Relaxed structures from a DFT study of an O vacancy holding one H in amorphous In-Ga-Zn oxide (In:Ga:Zn = 3:2:1)

They can include metastable forms and reference structures, such as a clean host or a free molecule. Learned potentials proposed many of the starting structures, and made any amorphous part.

A periodic cell (Ga24HIn36O101Zn12, charge +1), relaxed in r2SCAN:
174
Lattice="13.0751 0 0 0 13.0751 0 0 0 13.0751" pbc="T T T"
In 7.83 7.439 0.359
O 11.72 0.373 0.458
In 8.188 1.882 0.536
Zn 2.354 2.802 0.609
In 12.278 2.35 0.664
O 4.232 6.079 0.733
O 1.149 1.195 0.757
In 9.368 4.731 0.799
Zn 12.637 7.326 0.866
O 6.058 8.626 0.865
O 1.041 11.596 0.941
O 0.559 3.911 0.985
O 10.789 11.029 0.987
In 7.107 12.081 0.991
In 5.631 4.471 1.244
O 7.428 5.529 1.203
O 3.205 9.041 1.279
O 3.568 0.095 1.485
Ga 4.552 7.746 1.473
In 12.682 10.167 1.603
O 9.144 0.431 1.748
Ga 9.646 9.616 1.693
O 6.625 0.803 1.915
O 3.921 3.251 1.911
O 11.188 8.374 1.851
Ga 1.773 12.998 2.109
Zn 4.774 1.287 2.346
O 10.853 5.135 2.293
O 8 10.792 2.258
O 8.586 3.158 2.447
O 0.55 6.742 2.436
O 8.562 8.106 2.41
In 10.857 12.605 2.43
In 13.016 4.744 2.766
Ga 3.297 10.229 2.771
O 12.026 2.599 2.888
In 6.762 9.161 2.949
O 5.109 10.589 2.991
O 12.791 12.817 3.106
In 10.251 6.971 3.208
O 5.358 7.585 3.174
Zn 10.311 3.559 3.398
O 2.296 11.641 3.414
In 8.146 1.119 3.498
O 1.687 1.353 3.453
H 5.593 2.354 3.501
O 5.619 4.758 3.473
O 10.204 10.35 3.527
O 13.062 9.905 3.603
Ga 3.726 4.08 3.651
Zn 7.597 4.39 3.703
O 1.905 4.63 3.686
In 2.015 6.932 3.832
O 2.881 8.866 3.945
Ga 12.952 1.444 4.042
Zn 8.606 11.318 4.138
O 8.951 5.66 4.274
O 9.774 12.98 4.297
O 4.462 0.345 4.42
Ga 5.418 6.372 4.55
Ga 11.5 9.537 4.534
In 0.6 11.605 4.746
Ga 2.862 1.128 4.801
In 5.444 11.551 4.781
O 7.601 2.641 4.929
O 12.312 5.139 4.878
O 3.683 5.872 4.903
O 11.217 7.784 4.938
O 7.244 10.017 4.879
O 7.115 12.836 4.968
O 3.562 2.885 5.164
O 10.438 2.868 5.19
In 5.662 1.862 5.303
O 12.53 0.297 5.597
O 0.338 2.661 5.556
Zn 1.738 4.019 5.554
Ga 2.736 9.192 5.737
O 1.456 7.536 5.766
O 6.61 6.424 5.907
Ga 11.885 3.699 5.956
O 11.891 10.716 5.957
O 2.016 0.248 6.14
Ga 8.924 2.741 6.24
In 8.762 6.363 6.217
O 4.116 10.844 6.182
In 10.695 12.627 6.195
In 12.579 6.701 6.286
O 1.534 10.456 6.365
O 4.008 8.2 6.617
Ga 8.02 9.811 6.576
O 8.929 8.331 6.943
O 9.162 11.291 6.901
Zn 0.505 1.221 6.981
O 8.522 4.322 6.991
O 9.145 1.114 7.072
O 1.22 5.104 7.071
In 2.939 6.422 7.066
O 6.004 1.059 7.184
In 7.554 12.706 7.167
O 10.586 6.284 7.441
O 6.689 10.708 7.532
In 2.823 12.012 7.5
Zn 6.253 5.713 7.691
In 13.017 10.043 7.687
O 11.671 3.773 7.752
In 4.978 9.592 7.82
O 4.469 5.181 7.893
O 12.803 7.932 7.997
O 11.083 12.883 8.305
In 10.544 8.063 8.55
In 0.45 3.936 8.745
In 9.736 4.63 8.673
O 0.468 1.742 8.793
O 7.774 6.025 8.797
O 0.926 11.674 8.796
O 3.312 0.49 8.883
O 11.348 10.002 8.914
O 3.507 10.591 8.911
Zn 9.903 11.298 8.947
Ga 9.745 1.04 9.04
In 5.164 1.301 9.005
O 2.634 7.268 8.998
O 5.634 7.98 9.054
O 2.485 3.526 9.305
O 8.352 12.764 9.256
O 9.386 2.733 9.511
Ga 4.057 4.424 9.521
O 8.867 8.547 9.748
In 12.599 0.068 9.815
Ga 7.338 7.487 9.762
O 5.282 3.125 9.926
In 0.761 7.277 9.969
Ga 4.122 7.473 10.048
Ga 2.088 10.849 10.06
In 2.263 1.741 10.28
O 0.319 5.292 10.274
O 0.985 9.374 10.419
O 10.428 4.939 10.552
O 11.591 7.75 10.565
O 10.751 0.809 10.706
O 5.876 0.473 10.77
O 4.299 5.766 10.811
Ga 7.332 12.468 10.808
O 7.109 10.643 10.866
O 9.969 10.823 10.961
Zn 10.653 2.969 11.078
In 12.006 9.753 11.111
O 1.118 0.331 11.165
Ga 8.619 9.591 11.263
O 4.006 8.655 11.444
O 6.998 7.925 11.515
Ga 10.957 6.314 11.569
O 12.374 11.726 11.552
Zn 5.414 2.3 11.706
O 12.54 3.003 11.718
O 2.712 11.12 11.759
O 3.594 1.614 11.978
O 1.849 7.077 11.986
Ga 0.406 4.58 12.104
In 5.688 9.617 12.056
O 2.296 4.191 12.218
Ga 3.123 5.81 12.292
In 10.379 12.448 12.258
O 8.229 12.99 12.391
In 2.133 9.127 12.473
In 3.818 12.698 12.556
O 12.299 5.889 12.743
O 9.576 6.472 12.787
Ga 0.371 12.81 12.765
O 5.488 11.503 12.945
O 9.934 2.931 13.008
O 0.042 9.046 12.987
O 6.497 3.009 13.069
O 8.786 9.325 13.063

A periodic cell (Ga24HIn36O101Zn12, charge +1), relaxed in HSE06:
174
Lattice="13.0751 0 0 0 13.0751 0 0 0 13.0751" pbc="T T T"
O 6.46 2.982 0.03
In 7.835 7.44 0.345
O 11.716 0.385 0.447
In 8.169 1.891 0.561
In 12.277 2.351 0.689
O 4.241 6.08 0.73
O 1.147 1.227 0.773
Zn 2.275 2.904 0.753
In 9.35 4.742 0.823
O 6.061 8.629 0.846
Zn 12.623 7.34 0.897
O 1.031 11.633 0.933
O 0.508 3.937 1.033
O 10.788 11.043 1.001
In 7.092 12.081 0.967
O 7.411 5.535 1.156
In 5.629 4.474 1.255
O 3.208 9.036 1.279
O 3.556 0.103 1.481
Ga 4.561 7.75 1.459
In 12.68 10.202 1.582
Ga 9.648 9.612 1.693
O 9.161 0.486 1.773
O 6.634 0.781 1.922
O 3.914 3.273 1.948
O 11.174 8.375 1.873
Ga 1.768 13.005 2.108
O 7.984 10.803 2.234
Zn 4.779 1.286 2.337
O 10.824 5.148 2.325
O 8.545 8.111 2.401
In 10.844 12.617 2.43
O 8.571 3.176 2.466
O 0.554 6.738 2.457
In 12.989 4.769 2.805
Ga 3.287 10.208 2.781
O 12.017 2.591 2.896
In 6.76 9.17 2.931
O 5.093 10.574 3.005
O 12.77 12.82 3.101
In 10.21 6.983 3.229
O 5.364 7.596 3.158
Zn 10.307 3.534 3.396
O 2.28 11.625 3.399
In 8.138 1.112 3.507
O 1.68 1.334 3.466
H 5.618 2.365 3.521
O 5.637 4.761 3.469
O 10.181 10.34 3.522
O 13.043 9.933 3.572
Ga 3.732 4.097 3.685
O 1.894 4.621 3.696
Zn 7.606 4.386 3.751
In 2.01 6.915 3.848
Ga 12.946 1.436 4.044
O 2.862 8.847 3.951
Zn 8.592 11.316 4.126
O 8.92 5.703 4.316
O 9.768 12.974 4.297
O 4.461 0.335 4.428
Ga 5.421 6.379 4.525
Ga 11.496 9.54 4.504
In 0.595 11.602 4.729
Ga 2.865 1.122 4.806
In 5.438 11.542 4.778
O 7.612 2.619 4.947
O 12.329 5.141 4.907
O 3.689 5.866 4.865
O 11.234 7.792 4.917
O 7.232 10.011 4.862
O 7.104 12.822 4.963
O 3.573 2.871 5.167
O 10.446 2.878 5.203
In 5.671 1.834 5.299
O 12.529 0.28 5.585
O 0.331 2.648 5.557
Zn 1.73 4.009 5.556
Ga 2.727 9.184 5.738
O 1.45 7.513 5.771
O 6.584 6.421 5.902
O 11.895 10.707 5.938
Ga 11.895 3.696 5.966
O 2.018 0.229 6.132
Ga 8.936 2.725 6.249
O 4.116 10.836 6.177
In 10.699 12.61 6.182
In 8.723 6.354 6.274
In 12.553 6.722 6.281
O 1.525 10.449 6.351
O 3.983 8.198 6.634
Ga 8.018 9.806 6.552
O 8.929 8.335 6.931
O 9.158 11.288 6.861
Zn 0.509 1.201 6.969
O 8.574 4.306 7.009
O 9.158 1.098 7.072
O 1.252 5.078 7.087
In 2.909 6.434 7.091
O 6.042 1.059 7.176
In 7.57 12.695 7.158
O 10.586 6.3 7.448
O 6.686 10.696 7.51
In 2.823 11.997 7.487
Zn 6.188 5.77 7.693
In 13.007 10.043 7.667
O 11.715 3.792 7.76
In 4.974 9.592 7.812
O 4.425 5.196 7.906
O 12.8 7.94 7.985
O 11.113 12.878 8.285
In 10.542 8.067 8.553
In 9.807 4.612 8.657
O 7.754 6.074 8.731
O 3.358 0.49 8.814
O 0.487 1.729 8.781
In 0.489 3.924 8.751
O 0.934 11.653 8.796
O 11.354 9.995 8.901
O 3.507 10.586 8.897
Zn 9.926 11.296 8.944
Ga 9.774 1.025 9.028
In 5.196 1.314 8.985
O 2.615 7.28 9.013
O 5.613 7.989 9.06
O 8.411 12.722 9.239
O 2.486 3.508 9.364
O 9.442 2.722 9.49
Ga 4.053 4.417 9.529
Ga 7.337 7.505 9.741
O 8.872 8.552 9.742
In 12.607 0.064 9.811
O 5.295 3.135 9.899
In 0.75 7.265 9.981
Ga 2.089 10.805 10.045
Ga 4.104 7.478 10.061
In 2.305 1.675 10.234
O 0.325 5.28 10.274
O 0.978 9.352 10.422
O 10.397 4.967 10.55
O 11.588 7.758 10.565
O 6.017 0.529 10.688
O 10.761 0.78 10.693
O 4.276 5.766 10.813
Ga 7.396 12.463 10.798
O 7.139 10.646 10.885
O 10 10.802 10.977
Zn 10.617 2.986 11.102
In 12.021 9.754 11.106
O 1.083 0.38 11.17
Ga 8.64 9.583 11.266
O 4.016 8.679 11.439
O 7.013 7.93 11.5
Ga 10.95 6.322 11.576
O 12.388 11.722 11.551
Zn 5.457 2.273 11.672
O 2.676 11.109 11.749
O 3.669 1.498 11.848
O 12.482 3.038 11.778
O 1.872 7.089 11.972
In 5.707 9.616 12.043
Ga 0.385 4.59 12.113
In 10.399 12.441 12.249
O 2.267 4.204 12.289
Ga 3.118 5.806 12.303
O 8.255 12.97 12.41
In 2.137 9.119 12.476
In 3.78 12.659 12.579
O 12.314 5.93 12.729
O 9.583 6.467 12.806
Ga 0.362 12.841 12.763
O 5.484 11.508 12.915
O 9.867 2.955 13.01
O 0.054 9.058 13.003
O 8.805 9.306 13.061
